Relaxed structures from a DFT study of atomic F adsorbed on 4H-SiC(0001), with one H on each top Si atom

They can include metastable forms and reference structures, such as a clean host or a free molecule. Learned potentials proposed many of the starting structures, and made any amorphous part.

A slab (C48FH24Si48, net moment 1 μB), relaxed in r2SCAN+rVV10 with the first 36 atoms held:
121
Lattice="10.6518 0 0 -5.3259 9.2248 0 0 0 28" pbc="T T F"
H 0 0 5
H 5.326 0 5
H 2.663 1.537 5
H 7.989 1.537 5
H 0 3.075 5
H 5.326 3.075 5
H -2.663 4.612 5
H 2.663 4.612 5
H 0 6.15 5
H 5.326 6.15 5
H -2.663 7.687 5
H 2.663 7.687 5
C 0 0 6.098
C 5.326 0 6.098
C 2.663 1.537 6.098
C 7.989 1.537 6.098
C 0 3.075 6.098
C 5.326 3.075 6.098
C -2.663 4.612 6.098
C 2.663 4.612 6.098
C 0 6.15 6.098
C 5.326 6.15 6.098
C -2.663 7.687 6.098
C 2.663 7.687 6.098
Si 3.551 0 6.729
Si 8.877 0 6.729
Si 0.888 1.537 6.729
Si 6.213 1.537 6.729
Si -1.775 3.075 6.729
Si 3.551 3.075 6.729
Si 0.888 4.612 6.729
Si 6.213 4.612 6.729
Si -1.775 6.15 6.729
Si 3.551 6.15 6.729
Si -4.438 7.687 6.729
Si 0.888 7.687 6.729
C 8.878 0.002 8.608
C 0.886 1.543 8.618
C 6.212 1.532 8.618
C -1.777 3.076 8.619
C 3.552 3.073 8.608
C 0.886 4.614 8.619
C 6.216 4.612 8.619
C -1.774 6.15 8.621
C 3.552 6.15 8.614
C -4.436 7.688 8.619
C 0.886 7.685 8.619
C -1.777 9.223 8.619
Si -0.001 0.003 9.24
Si 2.663 1.54 9.242
Si 7.989 1.535 9.241
Si 5.325 3.072 9.24
Si 2.665 4.608 9.235
Si 5.328 6.15 9.246
Si 2.666 7.692 9.235
Si -0.004 3.081 9.254
Si -2.66 4.614 9.255
Si -0.002 6.15 9.256
Si -2.66 7.685 9.255
Si -0.004 9.219 9.254
C -0.003 0.005 11.117
C 2.662 1.543 11.121
C 7.988 1.532 11.121
C -0.007 3.086 11.145
C 5.323 3.069 11.117
C -2.659 4.615 11.144
C 2.668 4.602 11.109
C 5.326 6.15 11.13
C -2.659 7.684 11.144
C 2.668 7.697 11.109
C -0.007 9.213 11.145
C 0.001 6.15 11.155
Si 1.771 0.008 11.745
Si 7.097 3.067 11.745
Si 1.792 6.15 11.725
Si 4.435 1.533 11.762
Si 9.761 1.541 11.762
Si 1.773 3.078 11.761
Si -0.887 4.625 11.811
Si 4.44 4.607 11.753
Si 7.097 6.15 11.78
Si -0.887 7.674 11.811
Si 4.44 7.692 11.754
Si 1.773 9.221 11.761
C 1.757 0.028 13.617
C 7.083 3.047 13.617
C 4.458 4.595 13.644
C 2.013 6.15 13.557
C 4.458 7.704 13.644
C 4.428 1.527 13.654
C 9.754 1.548 13.654
C 1.767 3.081 13.654
C -0.916 4.616 13.724
C 7.09 6.149 13.68
C -0.915 7.684 13.724
C 1.767 9.219 13.654
Si 0 0.021 14.261
Si 2.652 1.539 14.263
Si 7.978 1.536 14.263
Si -0.003 3.076 14.294
Si 5.326 3.054 14.261
Si 2.693 4.589 14.271
Si 7.919 4.567 14.294
Si 5.312 6.149 14.274
Si -2.733 7.733 14.293
Si 2.692 7.711 14.271
Si -0.003 9.224 14.294
Si -0.368 6.15 14.645
H 0.878 6.149 15.435
H 0.014 0.016 15.751
H 5.349 0.034 15.784
H 2.644 1.523 15.753
H 7.969 1.552 15.752
H 0.024 3.041 15.784
H 5.34 3.059 15.751
H 7.788 4.427 15.76
H 2.687 4.613 15.759
H 5.278 6.149 15.762
H 2.687 7.686 15.759
H -2.866 7.873 15.76
F -1.298 6.151 15.983

A slab (C48FH24Si48, net moment 1 μB), relaxed in r2SCAN+rVV10 with the first 36 atoms held:
121
Lattice="10.6518 0 0 -5.3259 9.2248 0 0 0 28" pbc="T T F"
H 0 0 5
H 5.326 0 5
H 2.663 1.537 5
H 7.989 1.537 5
H 0 3.075 5
H 5.326 3.075 5
H -2.663 4.612 5
H 2.663 4.612 5
H 0 6.15 5
H 5.326 6.15 5
H -2.663 7.687 5
H 2.663 7.687 5
C 0 0 6.098
C 5.326 0 6.098
C 2.663 1.537 6.098
C 7.989 1.537 6.098
C 0 3.075 6.098
C 5.326 3.075 6.098
C -2.663 4.612 6.098
C 2.663 4.612 6.098
C 0 6.15 6.098
C 5.326 6.15 6.098
C -2.663 7.687 6.098
C 2.663 7.687 6.098
Si 3.551 0 6.729
Si 8.877 0 6.729
Si 0.888 1.537 6.729
Si 6.213 1.537 6.729
Si -1.775 3.075 6.729
Si 3.551 3.075 6.729
Si 0.888 4.612 6.729
Si 6.213 4.612 6.729
Si -1.775 6.15 6.729
Si 3.551 6.15 6.729
Si -4.438 7.687 6.729
Si 0.888 7.687 6.729
C 8.874 0 8.608
C 0.887 1.539 8.614
C 6.21 1.533 8.618
C -1.777 3.077 8.619
C 3.552 3.077 8.608
C 0.887 4.615 8.619
C 6.215 4.612 8.619
C -1.776 6.151 8.621
C 3.557 6.151 8.618
C -4.436 7.687 8.619
C 0.887 7.685 8.619
C -1.776 9.222 8.619
Si 10.647 0 9.235
Si 2.666 1.542 9.235
Si 7.987 1.535 9.24
Si -0.001 3.076 9.246
Si 5.324 3.074 9.242
Si 2.666 4.613 9.24
Si 2.665 7.689 9.242
Si -2.663 4.616 9.255
Si 5.333 6.149 9.254
Si -0.003 6.151 9.255
Si -2.662 7.686 9.256
Si -0.003 9.218 9.254
C 10.641 -0.001 11.108
C 2.669 1.547 11.108
C 7.985 1.532 11.117
C 0 3.075 11.13
C 5.322 3.072 11.121
C -2.663 4.618 11.144
C 2.669 4.613 11.117
C 5.34 6.149 11.145
C -0.005 6.152 11.144
C 2.668 7.69 11.121
C -0.006 9.213 11.145
C -2.663 7.688 11.155
Si 1.767 0.015 11.725
Si 7.096 3.067 11.745
Si 1.784 6.15 11.745
Si 4.437 1.534 11.761
Si 9.759 1.537 11.753
Si 1.779 3.079 11.753
Si -0.886 4.609 11.78
Si 4.443 4.612 11.762
Si -3.54 6.157 11.811
Si -0.899 7.681 11.811
Si 4.442 7.687 11.761
Si 1.773 9.22 11.762
C 1.656 0.207 13.557
C 9.739 1.546 13.644
C 7.086 3.045 13.617
C 1.78 3.101 13.644
C 1.808 6.148 13.617
C 4.437 1.528 13.654
C -0.882 4.603 13.68
C 4.452 4.609 13.654
C -3.534 6.128 13.724
C -0.877 7.661 13.724
C 4.447 7.683 13.654
C 1.771 9.211 13.654
Si 10.616 0.014 14.271
Si 7.971 1.527 14.261
Si 2.668 1.575 14.271
Si 0.007 3.063 14.273
Si 5.33 3.065 14.263
Si 7.984 4.529 14.293
Si 2.681 4.623 14.261
Si 0.074 6.112 14.293
Si 5.328 6.148 14.294
Si 2.669 7.679 14.263
Si 0 9.222 14.294
Si -2.479 7.368 14.645
H -3.103 8.448 15.434
H -0.011 0.022 15.759
H 5.343 0.037 15.784
H 7.968 1.542 15.751
H 2.65 1.558 15.759
H 0.024 3.033 15.762
H 5.348 3.066 15.753
H 7.929 4.346 15.76
H 2.67 4.633 15.751
H 0.261 6.068 15.76
H 5.285 6.153 15.784
H 2.66 7.663 15.753
F -2.014 6.565 15.985

A slab (C48FH24Si48, net moment 1 μB), relaxed in r2SCAN+rVV10 with the first 36 atoms held:
121
Lattice="10.6518 0 0 -5.3259 9.2248 0 0 0 28" pbc="T T F"
H 0 0 5
H 5.326 0 5
H 2.663 1.537 5
H 7.989 1.537 5
H 0 3.075 5
H 5.326 3.075 5
H -2.663 4.612 5
H 2.663 4.612 5
H 0 6.15 5
H 5.326 6.15 5
H -2.663 7.687 5
H 2.663 7.687 5
C 0 0 6.098
C 5.326 0 6.098
C 2.663 1.537 6.098
C 7.989 1.537 6.098
C 0 3.075 6.098
C 5.326 3.075 6.098
C -2.663 4.612 6.098
C 2.663 4.612 6.098
C 0 6.15 6.098
C 5.326 6.15 6.098
C -2.663 7.687 6.098
C 2.663 7.687 6.098
Si 3.551 0 6.729
Si 8.877 0 6.729
Si 0.888 1.537 6.729
Si 6.213 1.537 6.729
Si -1.775 3.075 6.729
Si 3.551 3.075 6.729
Si 0.888 4.612 6.729
Si 6.213 4.612 6.729
Si -1.775 6.15 6.729
Si 3.551 6.15 6.729
Si -4.438 7.687 6.729
Si 0.888 7.687 6.729
C 3.551 0 8.617
C 8.877 0 8.617
C 0.888 1.537 8.617
C 6.214 1.537 8.617
C -1.775 3.075 8.617
C 3.551 3.075 8.617
C 0.888 4.612 8.617
C 6.214 4.612 8.617
C 3.551 6.15 8.617
C -1.775 6.15 8.617
C -4.438 7.687 8.617
C 0.888 7.687 8.617
Si 0 0 9.246
Si 5.326 0 9.246
Si 2.663 1.538 9.246
Si 7.989 1.537 9.246
Si 0 3.075 9.246
Si 5.327 3.075 9.246
Si -2.663 4.613 9.246
Si 2.664 4.612 9.246
Si 0 6.15 9.246
Si 5.326 6.15 9.246
Si -2.663 7.688 9.246
Si 2.663 7.687 9.246
C 0 0 11.13
C 5.326 0 11.129
C 2.663 1.538 11.13
C 7.989 1.537 11.13
C 0 3.075 11.13
C 5.327 3.075 11.129
C -2.663 4.613 11.13
C 2.664 4.612 11.13
C 5.326 6.15 11.129
C 0 6.15 11.13
C -2.663 7.688 11.129
C 2.663 7.687 11.129
Si 1.776 0 11.765
Si 7.101 -0.001 11.764
Si 4.439 1.538 11.764
Si 9.763 1.536 11.763
Si 1.778 3.075 11.763
Si 7.101 3.075 11.765
Si -0.888 4.614 11.763
Si 4.439 4.612 11.764
Si 1.776 6.15 11.765
Si -3.551 6.15 11.764
Si -0.888 7.688 11.764
Si 4.438 7.687 11.764
C 1.776 0 13.657
C 7.102 0 13.655
C -0.886 1.541 13.658
C 4.438 1.538 13.655
C 1.772 3.075 13.659
C 7.101 3.075 13.657
C -0.886 4.609 13.659
C 4.438 4.612 13.655
C -3.55 6.149 13.655
C 1.776 6.15 13.657
C -0.887 7.687 13.655
C 4.438 7.688 13.654
Si 0 3.075 14.235
Si 5.326 0 14.273
Si 2.665 1.536 14.276
Si 7.986 1.538 14.277
Si 5.325 3.075 14.274
Si 2.664 4.615 14.277
Si 7.986 4.612 14.277
Si 0.002 6.152 14.277
Si 5.326 6.15 14.273
Si -2.662 7.686 14.274
Si 2.664 7.688 14.274
Si -5.325 9.223 14.275
H 5.325 0 15.763
H 2.674 1.533 15.765
H 7.98 1.531 15.765
F 0.001 3.072 15.839
H 5.324 3.075 15.764
H 2.673 4.617 15.765
H 7.979 4.619 15.765
H 0 6.161 15.765
H 5.327 6.151 15.763
H -2.662 7.686 15.764
H 2.664 7.689 15.764
H 5.325 9.214 15.765
H 1.656 0.096 17.394

A slab (C48FH24Si48, net moment 1 μB), relaxed in r2SCAN+rVV10 with the first 36 atoms held:
121
Lattice="10.6518 0 0 -5.3259 9.2248 0 0 0 28" pbc="T T F"
H 0 0 5
H 5.326 0 5
H 2.663 1.537 5
H 7.989 1.537 5
H 0 3.075 5
H 5.326 3.075 5
H -2.663 4.612 5
H 2.663 4.612 5
H 0 6.15 5
H 5.326 6.15 5
H -2.663 7.687 5
H 2.663 7.687 5
C 0 0 6.098
C 5.326 0 6.098
C 2.663 1.537 6.098
C 7.989 1.537 6.098
C 0 3.075 6.098
C 5.326 3.075 6.098
C -2.663 4.612 6.098
C 2.663 4.612 6.098
C 0 6.15 6.098
C 5.326 6.15 6.098
C -2.663 7.687 6.098
C 2.663 7.687 6.098
Si 3.551 0 6.729
Si 8.877 0 6.729
Si 0.888 1.537 6.729
Si 6.213 1.537 6.729
Si -1.775 3.075 6.729
Si 3.551 3.075 6.729
Si 0.888 4.612 6.729
Si 6.213 4.612 6.729
Si -1.775 6.15 6.729
Si 3.551 6.15 6.729
Si -4.438 7.687 6.729
Si 0.888 7.687 6.729
C 8.875 0.004 8.617
C 0.889 1.536 8.609
C 6.212 1.539 8.619
C -1.777 3.077 8.619
C 3.553 3.075 8.619
C 0.889 4.612 8.615
C 6.215 4.612 8.622
C -1.777 6.148 8.619
C 3.553 6.15 8.619
C 0.889 7.689 8.609
C 6.212 7.686 8.619
C -1.777 9.22 8.617
Si 0 0.002 9.242
Si 2.662 1.535 9.24
Si 0.002 3.071 9.236
Si 2.665 4.612 9.246
Si 0.002 6.153 9.237
Si 2.662 7.69 9.24
Si 0 9.222 9.242
Si 7.986 1.542 9.252
Si 5.329 3.077 9.255
Si -2.663 4.612 9.257
Si 5.329 6.148 9.255
Si -2.666 7.683 9.252
C -0.001 0.004 11.121
C 2.659 1.533 11.117
C 7.983 1.546 11.141
C 0.004 3.066 11.111
C 5.331 3.078 11.145
C 2.664 4.612 11.13
C 5.331 6.147 11.145
C 0.004 6.159 11.111
C -2.669 7.679 11.141
C 2.659 7.692 11.117
C -0.001 9.22 11.121
C -2.66 4.612 11.155
Si 4.433 1.53 11.746
Si -0.869 4.612 11.739
Si 4.433 7.694 11.746
Si 7.097 0.003 11.761
Si 9.761 1.54 11.761
Si 1.775 3.071 11.754
Si 7.106 3.084 11.803
Si 4.435 4.612 11.781
Si -3.546 6.14 11.803
Si 1.775 6.154 11.754
Si -0.891 7.684 11.761
Si -3.555 9.221 11.761
C 4.415 1.513 13.618
C 1.787 3.062 13.643
C -0.667 4.612 13.576
C 1.787 6.163 13.643
C 4.414 7.712 13.618
C 7.087 0.008 13.654
C 9.753 1.54 13.654
C 7.076 3.065 13.71
C 4.426 4.612 13.686
C 7.077 6.16 13.71
C -0.899 7.685 13.654
C -3.565 9.217 13.654
Si 5.311 -0.001 14.263
Si 10.637 0.001 14.263
Si 2.654 1.52 14.262
Si 7.985 1.533 14.293
Si 0.016 3.05 14.287
Si 5.259 3.027 14.296
Si 2.642 4.612 14.274
Si 0.016 6.175 14.287
Si 5.259 6.198 14.296
Si -2.667 7.692 14.293
Si 2.654 7.705 14.262
Si 7.47 4.612 14.665
H 6.371 4.612 15.672
H 5.302 0.017 15.753
H 2.672 1.526 15.752
H 8.004 1.501 15.782
H 5.156 2.882 15.77
H 0.058 3.029 15.769
F -2.013 4.612 15.771
H 2.609 4.612 15.763
H 0.057 6.195 15.77
H 5.155 6.343 15.77
H -2.648 7.725 15.783
H 2.673 7.699 15.752
H 5.302 9.208 15.753
